Relaxed structures: amorphous C55B40H5 at 2.944 g/cm³

A learned potential made each cell by melting and quenching, and DFT then relaxed it at 0 K.

A cell of the glass, at a fixed density (B41C56H5), relaxed in r2SCAN+rVV10:
102
Lattice="8.5827 0 0 0 8.5827 0 0 0 8.5827" pbc="T T T"
B 7.948 0.194 0.036
C 8.544 7.377 0.142
C 0.936 2.044 0.18
H 0.126 4.88 0.177
C 2.875 0.259 0.363
C 3.311 4.107 0.532
C 5.172 6.938 0.498
C 6.088 2.488 0.601
B 8.447 3.037 0.578
B 5.963 8.257 0.63
B 2.144 6.096 0.698
B 4.145 1 0.781
B 5.532 3.891 0.824
C 0.925 6.998 1.13
B 8.347 1.278 1.256
B 2.267 7.793 1.345
B 1.826 4.287 1.582
C 6.727 1.757 1.768
B 4.396 4.646 1.764
C 4.555 6.277 1.788
C 0.344 3.77 1.929
C 3.115 6.674 1.906
C 6.094 0.402 1.973
H 2.675 1.93 1.958
C 4.69 0.789 2.138
C 2.093 5.63 2.385
C 0.701 6.255 2.416
C 8.307 5.07 2.535
C 0.337 0.761 2.629
B 5.817 4.007 2.703
B 0.016 2.419 2.807
C 6.781 5.277 2.903
B 5.773 6.522 2.9
C 2.669 1.517 2.971
C 6.441 2.582 3.027
C 6.597 8.025 3.002
C 1.632 0.538 3.065
C 3.951 0.817 3.226
B 4.113 4.067 3.346
C 8.09 8.247 3.263
H 4.06 2.835 3.424
H 5.677 2.01 3.543
H 1.825 3.686 3.572
C 0.498 7.138 3.601
B 2.593 4.783 3.652
B 2.77 2.816 3.875
C 7.624 2.587 3.983
C 7.889 5.088 3.961
C 1.726 7.985 3.985
B 5.532 7.738 4.205
C 4.303 0.111 4.434
B 7.45 0.019 4.618
B 5.086 4.319 4.609
C 7.803 3.859 4.735
B 4.899 6.11 4.71
C 8.487 6.274 4.703
B 3.052 7.719 4.863
C 7.462 1.519 5.051
C 2.337 5.351 5.124
C 2.428 2.643 5.368
C 1.598 8.51 5.402
C 3.447 6.307 5.51
C 7.635 7.319 5.483
C 5.432 3.149 5.578
B 6.056 6.944 5.647
B 6.055 1.805 5.683
C 0.986 5.914 5.729
B 1.474 1.454 5.823
C 6.765 4.059 5.842
B 4.502 0.75 5.867
B 5.808 5.293 5.851
B 8.536 3.548 6.02
B 2.337 4.03 5.964
C 8.51 1.918 6.204
B 0.791 7.449 6.255
B 2.771 0.11 6.446
B 3.248 1.892 6.467
B 4.408 3.442 6.689
C 0.618 4.811 6.738
B 5.34 7.926 6.849
B 6.987 7.246 6.937
C 4.798 4.926 7.013
B 5.589 1.076 7.139
C 3.775 5.954 7.132
B 7.375 1.527 7.381
C 1.889 4.331 7.387
B 0.627 1.096 7.502
B 7.063 4.074 7.498
C 0.647 8.102 7.618
C 6.604 0.02 7.76
C 8.215 5.085 7.82
C 4.307 7.168 7.799
C 3.209 8.096 7.795
B 3.665 2.688 8.11
C 5.805 4.771 8.145
C 2.774 5.295 8.119
C 7.59 6.355 8.152
C 7.215 2.744 8.276
B 2.305 1.543 8.383
C 4.995 1.787 8.409
B 1.955 3.256 8.494
C 6.244 6.054 8.576

A cell of the glass, at a fixed density (B41C57H5), relaxed in r2SCAN+rVV10:
103
Lattice="8.6132 0 0 0 8.6132 0 0 0 8.6132" pbc="T T T"
C 1.564 4.346 0.058
B 6.2 0.513 0.221
B 0.7 2.259 0.245
B 0.123 0.144 0.314
C 0.148 3.706 0.302
C 3.777 5.928 0.323
C 4.904 8.221 0.281
C 2.588 0.143 0.415
B 2.565 1.612 0.863
B 5.055 6.69 0.875
B 4.626 3.076 1.026
B 7.436 8.117 0.969
C 5.977 3.811 1.121
C 2.459 6.604 1.19
B 3.642 4.756 1.264
B 5.047 0.711 1.502
C 2.092 4.361 1.482
B 6.856 6.521 1.494
C 4.066 1.826 1.744
C 8.363 4.095 1.7
B 1.383 2.084 1.805
C 7.165 3.258 1.835
C 2.797 7.911 1.783
B 6.649 0.691 1.87
B 4.389 7.856 1.927
H 0.258 6.158 1.993
C 7.505 1.881 2.094
C 4.808 4.298 2.132
C 8 5.5 2.121
C 2.342 5.579 2.163
C 0.177 1.515 2.48
B 1.1 3.713 2.501
B 5.551 6.842 2.606
B 7.038 7.802 2.637
B 2.793 1.691 2.679
B 4.308 3.01 2.991
B 5.572 8.594 2.983
B 2.144 0.177 3.138
B 5.293 5.352 3.233
B 6.93 2.85 3.33
B 3.118 7.356 3.415
C 0.593 0.485 3.465
C 2.666 5.915 3.504
B 8.133 5.097 3.7
C 5.569 2.424 3.844
B 8.191 7.952 3.798
C 2.943 2.838 3.902
C 1.617 3.624 3.965
C 5.26 0.981 4.123
C 7.793 3.645 4.314
C 3.164 8.356 4.464
C 3.992 0.9 4.626
C 5.225 4.842 4.65
B 1.806 5.08 4.577
B 3.65 5.293 4.681
B 0.799 1.33 4.786
C 0.538 2.942 4.79
B 0.26 5.966 4.941
H 7.682 1.143 4.997
C 5.502 3.345 5.03
H 4.9 7.216 5.112
C 3.435 2.146 5.227
C 8.311 7.352 5.178
C 6.895 3.749 5.548
H 1.881 7.128 5.634
B 5.656 0.526 5.801
C 6.177 5.131 5.82
C 2.532 7.974 5.752
B 7.364 6.155 5.881
C 1.698 0.599 6.003
C 7.316 0.772 5.974
C 4.55 2.892 6.017
C 2.889 5.111 5.97
C 5.041 7.671 6.098
C 0.609 3.456 6.199
B 1.173 4.997 6.24
C 2.626 1.655 6.416
C 8.198 8.2 6.426
C 7.77 3.269 6.684
C 5.087 1.681 6.803
B 5.928 6.624 6.799
C 3.657 7.609 6.805
B 1.751 2.761 6.95
B 3.719 4.119 6.857
C 0.777 0.229 7.108
C 7.515 1.821 7.073
B 7.461 7.097 7.24
B 5.357 4.991 7.273
B 3.765 6.032 7.327
B 8.315 5.566 7.376
C 3.8 1.38 7.48
C 0.106 1.361 7.837
C 6.229 1.697 7.811
C 1.173 5.535 7.831
C 2.63 3.541 7.907
C 7.679 4.181 7.917
C 3.742 8.582 8.026
C 1.388 8.179 8.345
H 6.165 2.539 8.444
C 6.276 4.399 8.393
B 1.614 6.739 8.529
B 6.334 7.349 8.534
C 3.526 2.523 8.583

A cell of the glass, at a fixed density (B41C56H5), relaxed in r2SCAN+rVV10:
102
Lattice="8.5827 0 0 0 8.5827 0 0 0 8.5827" pbc="T T T"
B 1.865 2.723 0.02
C 2.349 7.288 0.03
C 1.154 4.341 0.052
B 7.189 4.486 0.098
B 7.578 6.94 0.052
B 3.881 7.768 0.273
B 7.058 2.645 0.379
C 2.588 4.096 0.465
C 4.832 6.491 0.474
B 0.153 8.306 0.492
B 2.048 1.181 0.594
C 5.916 3.655 0.573
C 8.481 4.083 0.758
B 3.739 0.953 0.923
C 0.122 6.709 1.233
B 1.663 6.576 1.285
B 6.093 6.896 1.316
H 6.49 0.426 1.48
C 8.217 2.774 1.493
B 4.975 5.623 1.739
B 1.082 2.156 1.842
B 4.008 2.315 1.85
B 8.074 5.4 1.819
C 3.149 3.696 1.879
B 5.881 4.192 2.007
C 6.658 8.099 2.044
H 2.038 8.484 2.012
B 0.886 0.484 2.219
B 8.224 7.953 2.169
C 6.473 5.652 2.272
H 5.706 1.176 2.358
C 4.168 4.596 2.554
C 2.288 6.345 2.652
C 2.027 3.166 2.809
B 7.613 3.338 2.847
B 3.757 6.18 2.779
C 5.111 1.89 2.875
C 8.447 4.658 3.164
B 2.1 7.882 3.173
B 5.925 3.155 3.395
B 5.901 7.953 3.409
B 3.756 1.282 3.471
C 4.498 7.318 3.495
C 1.205 4.229 3.636
C 6.543 5.875 3.751
B 0.501 8.112 3.841
C 3.504 8.406 3.761
C 4.815 4.112 3.9
C 2.012 5.475 3.91
C 2.765 2.406 3.956
H 6.583 6.942 4.073
C 7.264 2.681 4.229
B 7.656 1.208 4.257
C 7.872 5.506 4.267
B 5.665 1.716 4.447
C 6.403 0.331 4.503
C 5.471 5.252 4.595
C 8.531 6.8 4.628
C 4.374 6.283 4.684
B 1.484 6.812 4.692
C 0.45 0.866 4.757
B 1.833 1.579 4.844
B 3.806 3.301 4.903
B 3.159 5.335 4.875
C 0.91 3.647 4.989
B 3.283 8.309 5.308
C 8.111 3.279 5.364
C 7.636 4.753 5.61
C 4.896 2.282 5.746
C 6.142 4.791 5.897
C 4.074 7.121 5.939
C 6.396 8.51 5.977
C 2.565 0.879 6.064
C 3.076 4.31 6.114
C 8.493 7.015 6.135
C 1.636 3.953 6.209
C 0.164 0.777 6.257
C 1.398 7.306 6.307
B 5.539 7.279 6.309
B 3.768 1.626 6.615
C 8.286 2.299 6.624
C 7.742 8.294 6.616
B 5.776 1.268 6.67
B 5.755 3.385 6.687
C 8.283 5.599 6.745
C 1.463 0.178 6.835
B 3.457 5.953 6.874
C 5.954 5.895 6.962
B 1.004 2.919 7.21
C 6.971 2.316 7.334
C 1.053 5.14 7.312
C 2.03 6.376 7.328
H 4.32 8.215 7.635
B 3.58 4.259 7.776
C 4.768 5.56 7.842
C 7.192 5.717 7.774
C 5.023 3.884 8.011
C 7.465 8.403 8.139
B 4.699 0.75 8.156
B 6.485 1.029 8.204
B 3.399 1.93 8.228
C 1.507 8.553 8.353

A cell of the glass, at a fixed density (B41C56H5), relaxed in r2SCAN+rVV10:
102
Lattice="8.5827 0 0 0 8.5827 0 0 0 8.5827" pbc="T T T"
B 2.041 4.708 0.014
C 7.701 0.92 0.102
B 5.39 2.306 0.143
C 4.86 0.831 0.187
B 2.095 2.932 0.325
B 8.421 6.188 0.347
C 0.58 1.015 0.549
C 5.747 8.23 0.545
B 6.431 3.546 0.625
B 0.719 4.026 0.734
B 3.643 6.78 0.723
C 0.946 8.16 0.901
C 7.039 0.158 1.196
C 3.048 5.255 1.234
B 4.187 1.509 1.449
B 5.418 4.578 1.433
C 2.339 7.822 1.355
B 7.99 3.416 1.516
B 7.382 6.077 1.499
B 5.043 7.233 1.517
H 2.842 0.12 1.707
C 2.943 2.591 1.669
B 5.256 2.988 1.715
C 8.534 4.984 1.689
B 8.275 7.569 1.719
B 3.734 3.956 1.816
B 0.483 1.791 1.913
C 5.926 5.907 1.972
B 2.84 6.569 2.204
B 7.063 1.144 2.317
B 5.427 1.737 2.815
B 2.155 1.913 2.888
B 7.932 2.451 2.903
C 0.635 5.528 2.911
C 4.321 0.702 2.963
C 4.764 7.868 2.952
H 6.857 7.921 2.99
C 0.333 6.894 3.072
H 4.007 3.871 3.389
C 6.118 6.089 3.396
C 3.65 6.968 3.54
B 0.688 1.849 3.596
C 6.064 7.55 3.603
C 3.053 0.893 3.743
C 6.784 1.727 3.72
C 1.44 4.715 3.858
B 2.476 8.031 3.933
B 1.73 3.174 4.07
B 0.769 7.927 4.093
C 4.742 3.769 4.216
B 5.572 2.475 4.348
B 5.514 5.134 4.381
H 7.476 3.475 4.509
C 0.192 0.691 4.664
B 7.131 5.568 4.67
B 4.114 5.907 4.711
C 7.255 0.794 4.877
B 3.682 7.511 5.033
C 6.381 8.053 4.957
C 0.704 4.089 5.125
C 7.842 4.274 5.146
B 1.897 5.367 5.139
C 3.131 1.325 5.286
C 2.731 2.782 5.321
C 3.897 3.701 5.445
C 7.278 6.854 5.423
C 2.257 7.707 5.524
C 3.295 5.019 5.698
C 4.973 8.16 5.701
C 5.545 2.022 5.853
C 1.405 3.101 5.89
C 1.309 6.545 5.933
B 5.74 5.787 6.007
C 8.518 7.128 5.99
C 2.167 0.469 6.123
C 0.739 0.801 6.079
C 4.466 0.99 6.061
C 6.902 1.437 6.265
C 4.962 3.263 6.486
C 7.413 3.981 6.556
C 0.654 2.146 6.787
C 5.952 4.419 6.834
C 5.168 7.155 6.822
C 7.744 2.56 6.932
C 0.006 8.256 6.888
H 8.042 4.629 7.192
B 3.116 5.246 7.206
C 7.27 0.203 7.352
B 1.896 6.369 7.428
C 3.99 1.192 7.535
C 2.563 0.683 7.58
B 3.838 6.724 7.615
C 4.268 2.727 7.687
C 6.278 7.604 7.816
B 3.289 3.792 8.022
C 1.491 1.719 8.099
B 0.743 7.403 8.095
C 5.874 4.889 8.312
B 2.536 7.809 8.253
B 7.251 2.361 8.406
B 6.81 6.205 8.376
B 4.276 5.316 8.472

A cell of the glass, at a fixed density (B42C58H6), relaxed in r2SCAN+rVV10:
106
Lattice="8.6732 0 0 0 8.6732 0 0 0 8.6732" pbc="T T T"
B 4.764 5.96 0.155
C 7.226 7.686 0.167
H 7.842 2.907 0.314
B 8.659 7.246 0.515
B 2.682 7.643 0.613
H 5.655 3.257 0.789
H 3.87 4.099 0.763
C 5.379 2.215 0.906
B 6.678 4.683 0.912
B 1.258 4.689 1.148
C 2.388 2.294 1.223
B 6.118 7.206 1.221
B 6.357 0.901 1.265
B 3.843 8.578 1.371
C 0.943 2.203 1.491
B 2.847 3.804 1.501
C 5.62 5.707 1.461
B 1.227 7.633 1.539
B 0.479 6.109 1.594
B 2.258 6.191 1.661
C 5.321 8.393 1.82
C 3.213 1.267 1.927
C 0.412 3.558 1.879
C 7.526 3.806 1.976
B 4.556 1.952 2.172
C 7.426 1.042 2.421
C 0.29 1.182 2.384
B 6.758 2.461 2.447
C 1.087 8.624 2.683
B 2.527 0.368 2.99
B 5.052 5.659 2.954
H 6.822 7.04 2.956
B 3.349 3.928 3.129
B 8.546 5.954 3.138
C 7.441 4.623 3.24
C 2.512 6.17 3.238
C 5.423 2.458 3.325
C 0.763 3.422 3.398
B 4.94 8.203 3.394
B 0.563 7.474 3.485
C 0.463 1.931 3.694
B 4.913 3.899 3.726
C 7.263 0.291 3.779
C 6.133 4.928 3.814
B 7.602 7.352 3.809
C 3.488 8.178 3.774
C 1.302 6.179 3.995
B 3.798 6.523 4
C 2.176 3.353 4.068
C 8.514 4.275 4.073
C 1.8 1.798 4.414
C 5.894 0.209 4.461
C 7.972 1.386 4.534
C 5.417 1.636 4.59
B 2.975 0.646 4.798
B 6.069 5.918 4.986
B 6.773 2.246 5.056
B 5.728 4.268 5.231
C 7.366 6.609 5.244
C 4.1 1.647 5.308
C 8.413 4.178 5.519
C 2.309 3.877 5.552
C 3.724 6.121 5.632
B 1.168 6.203 5.635
C 0.015 1.008 5.71
C 1.187 1.864 5.841
C 7.031 3.544 5.786
B 3.603 2.982 5.946
C 8.361 5.594 6.021
C 6.11 8.531 5.975
C 0.966 3.337 6.15
C 2.476 5.319 6.065
C 4.99 5.398 6.081
C 1.168 7.692 6.133
C 8.617 8.385 6.149
H 4.332 1.09 6.197
B 3.608 7.549 6.304
C 7.325 7.698 6.251
C 2.376 8.439 6.283
C 4.933 8.036 6.93
B 1.961 1.136 6.992
B 5.627 2.451 7.171
B 5.864 0.72 7.333
C 6.876 3.315 7.269
C 4.148 3.079 7.432
C 5.356 5.234 7.504
C 7.812 5.641 7.476
C 7.113 6.953 7.535
C 2.482 5.177 7.593
B 5.614 6.812 7.605
C 0.779 3.306 7.653
B 3.108 2.039 7.894
C 8.046 2.701 7.945
C 6.685 4.639 7.943
C 8.13 1.216 8.063
B 3.884 4.473 8.14
C 0.795 0.794 8.186
C 1.334 4.536 8.234
H 3.718 0.964 8.327
B 4.705 1.768 8.299
B 4.128 7.476 8.302
B 1.558 2.124 8.423
C 6.981 0.456 8.475
B 0.313 5.733 8.517
B 3.078 6.203 8.571
B 1.203 8.087 8.62

A cell of the glass, at a fixed density (B41C57H5), relaxed in r2SCAN+rVV10:
103
Lattice="8.6132 0 0 0 8.6132 0 0 0 8.6132" pbc="T T T"
C 7.961 0.942 0.148
B 8.42 7.433 0.324
C 0.757 1.514 0.421
C 0.035 4.053 0.394
B 5.41 4.868 0.463
C 2.234 7.267 0.71
B 5.206 0.903 0.807
B 3.706 1.614 0.937
C 6.754 5.52 1.053
B 2.207 5.802 1.056
B 4.72 7.822 1.058
B 3.128 3.244 1.177
B 7.311 3.952 1.219
B 6.821 1.216 1.267
C 4.379 4.211 1.353
C 3.141 7.926 1.594
B 0.923 4.645 1.692
C 1.346 1.265 1.822
C 2.837 0.767 1.895
C 6.562 2.664 1.89
B 4.924 2.89 1.945
C 8.568 7.52 1.938
B 3.652 5.361 1.969
B 5.848 6.668 1.992
B 5.844 8.573 2.102
C 2.056 3.63 2.443
B 7.524 8.589 2.387
B 7.697 5.179 2.471
B 0.599 6.164 2.55
B 0.626 0.155 2.564
B 2.935 6.692 2.651
C 1.345 2.376 2.887
B 7.422 3.501 3.001
B 4.626 6.195 3.055
B 7.356 6.815 3.06
B 3.362 1.244 3.274
C 4.516 2.323 3.392
B 6.131 2.34 3.54
B 5.287 0.527 3.602
C 0.024 2.586 3.562
H 5.092 5.172 3.56
B 8.127 1.09 3.717
C 1.717 6.416 3.704
B 2.836 4.101 3.835
C 1.072 0.246 4.018
C 2.003 1.412 4.179
H 0.544 4.407 4.184
B 4.535 7.365 4.22
C 6.587 1.13 4.49
C 4.006 3.193 4.545
C 6.487 3.649 4.533
B 3.931 0.278 4.729
C 0.246 3.525 4.728
C 2.355 5.316 4.653
H 0.229 5.789 4.73
C 7.329 7.185 4.652
C 1.598 7.611 4.654
B 5.078 5.582 4.854
B 7.778 0.067 5.024
C 5.842 6.91 5.089
C 3.067 7.684 5.112
C 5.221 3.98 5.161
B 3.472 6.164 5.343
C 7.592 3.788 5.443
C 8.322 6.347 5.482
C 2.047 1.977 5.59
C 3.521 2.359 5.787
C 1.215 3.245 5.839
C 4.374 1.056 5.965
B 5.97 1.194 6.019
B 1.688 4.717 5.978
C 0.749 7.371 5.977
C 0.055 0.119 6.332
B 7.725 5.234 6.46
C 7.584 2.931 6.609
B 6.044 7.229 6.578
C 1.064 1.202 6.663
C 5.278 3.706 6.736
B 4.479 6.088 6.747
B 3.189 7.403 6.692
C 0.396 2.599 6.951
C 3.996 3.049 6.977
C 6.376 0.027 7.113
C 6.326 2.602 7.11
C 1.644 6.966 7.118
C 3.84 0.233 7.193
C 1.373 5.509 7.339
C 6.584 6.024 7.304
C 5.365 5.062 7.505
C 7.779 0.151 7.589
C 8.563 5.133 7.889
H 3.344 5.147 7.978
C 1.577 0.696 8.062
C 2.989 1.058 8.073
B 6.217 1.378 8.139
B 3.309 2.508 8.143
B 5.067 8.529 8.062
C 2.337 4.929 8.292
C 0.801 2.921 8.423
C 2.188 3.485 8.425
C 1.322 7.808 8.358
C 7.528 6.172 8.505
H 4.96 7.207 8.608
